Relaxed structures: In0.5Ga0.5P/AlAs on In0.125Ga0.875As(001)

Each layer is strained to the substrate's lattice, and an alloy is one quasirandom cell.

Bulk In0.5Ga0.5P, strained in its (001) plane (8 Ga, 8 In and 16 P atoms), relaxed in r2SCAN+rVV10:
32
Lattice="8.0681 0 0 0 8.0681 0 0 0 11.2215" pbc="T T T"
Ga 4.063 4.065 0.645
Ga 8.03 4.071 0.635
Ga 4.072 8.031 0.657
In 8.035 8.035 0.651
P 2.013 4.037 1.875
P 2.13 0.004 1.987
P 6.046 4.138 1.99
P 5.94 7.96 2.103
Ga 6.01 6.01 3.447
In 2.061 2.059 3.453
In 6.015 2.051 3.457
In 2.051 6.016 3.45
P 7.955 6.048 4.786
P 0.006 2.011 4.909
P 4.143 5.942 4.909
P 4.037 2.13 5.032
Ga 4.075 4.075 6.371
In 8.034 4.07 6.361
In 4.07 8.034 6.369
In 8.026 8.024 6.365
P 2.125 4.145 7.716
P 5.947 4.039 7.829
P 2.013 7.955 7.831
P 6.048 0.004 7.944
In 2.05 2.051 9.167
Ga 6.014 2.055 9.185
Ga 2.054 6.013 9.162
Ga 6.021 6.022 9.173
P 0.002 5.945 10.415
P 7.96 2.125 10.52
P 4.038 6.047 10.52
P 4.14 2.015 10.625

A superlattice of the two layers (24 Al, 24 As, 12 Ga, 12 In and 24 P atoms), relaxed in r2SCAN:
96
Lattice="8.0681 0 0 0 8.0681 0 0 0 33.7236" pbc="T T T"
Ga 4.047 4.051 0.609
Ga 8.048 4.056 0.617
Ga 4.051 8.046 0.638
In 8.046 8.052 0.67
P 2.018 4.037 1.876
P 2.135 0.002 2.005
P 6.042 4.117 1.953
P 5.928 7.974 2.082
Ga 6.006 6.004 3.415
In 2.063 2.062 3.46
In 6.011 2.052 3.457
In 2.053 6.011 3.457
P 7.946 6.046 4.776
P 0.002 2.011 4.909
P 4.152 5.938 4.903
P 4.039 2.13 5.037
Ga 4.079 4.076 6.372
In 8.03 4.071 6.36
In 4.073 8.029 6.369
In 8.022 8.021 6.364
P 2.126 4.146 7.714
P 5.946 4.039 7.832
P 2.014 7.956 7.833
P 6.047 0.004 7.951
In 2.054 2.054 9.172
Ga 6.011 2.059 9.195
Ga 2.057 6.011 9.164
Ga 6.018 6.019 9.179
P 0.003 5.937 10.414
P 7.961 2.137 10.524
P 4.039 6.046 10.533
P 4.141 2.019 10.644
In 8.036 8.034 11.848
Ga 4.067 4.07 11.894
Ga 8.03 4.077 11.874
Ga 4.076 8.028 11.896
P 2.011 4.041 13.125
P 2.112 0 13.198
P 6.052 4.151 13.249
P 5.967 7.955 13.322
In 2.036 2.041 14.676
In 6.035 2.037 14.679
In 2.032 6.034 14.685
Ga 6.033 6.035 14.711
P 4.126 6.033 16.145
P 7.974 6.049 16.109
P 0.001 2.018 16.189
P 4.035 2.031 16.226
Al 8.049 4.049 17.442
Al 4.053 8.051 17.449
Al 8.048 8.052 17.435
Al 4.054 4.049 17.477
As 2.008 4.054 18.839
As 2.013 8.046 18.827
As 6.061 4.035 18.881
As 6.055 8.065 18.868
Al 2.014 2.014 20.225
Al 6.054 2.014 20.267
Al 2.014 6.052 20.261
Al 6.055 6.053 20.273
As 0.011 2.015 21.658
As 4.024 2.015 21.653
As 0.004 6.052 21.673
As 4.031 6.051 21.667
Al 0.004 0.002 23.068
Al 4.031 0.002 23.066
Al 0.004 4.03 23.068
Al 4.031 4.031 23.066
As 2.016 0 24.473
As 6.053 0.001 24.468
As 2.017 4.033 24.477
As 6.051 4.032 24.472
Al 2.015 2.014 25.877
Al 6.053 2.014 25.877
Al 2.015 6.053 25.879
Al 6.053 6.053 25.878
As 0.001 2.015 27.286
As 4.033 2.008 27.274
As 0.002 6.053 27.292
As 4.033 6.059 27.28
Al 0.003 0.003 28.7
Al 4.031 0.003 28.697
Al 0.003 4.03 28.695
Al 4.031 4.03 28.663
As 2.018 0.011 30.117
As 6.05 0.004 30.102
As 2.036 4.024 30.086
As 6.033 4.031 30.072
Al 2.033 2.032 31.532
Al 6.035 2.031 31.497
Al 2.032 6.038 31.49
Al 6.035 6.038 31.484
As 8.065 5.972 32.839
As 4.054 2.009 32.949
As 8.05 2.1 32.878
As 4.037 6.056 32.909
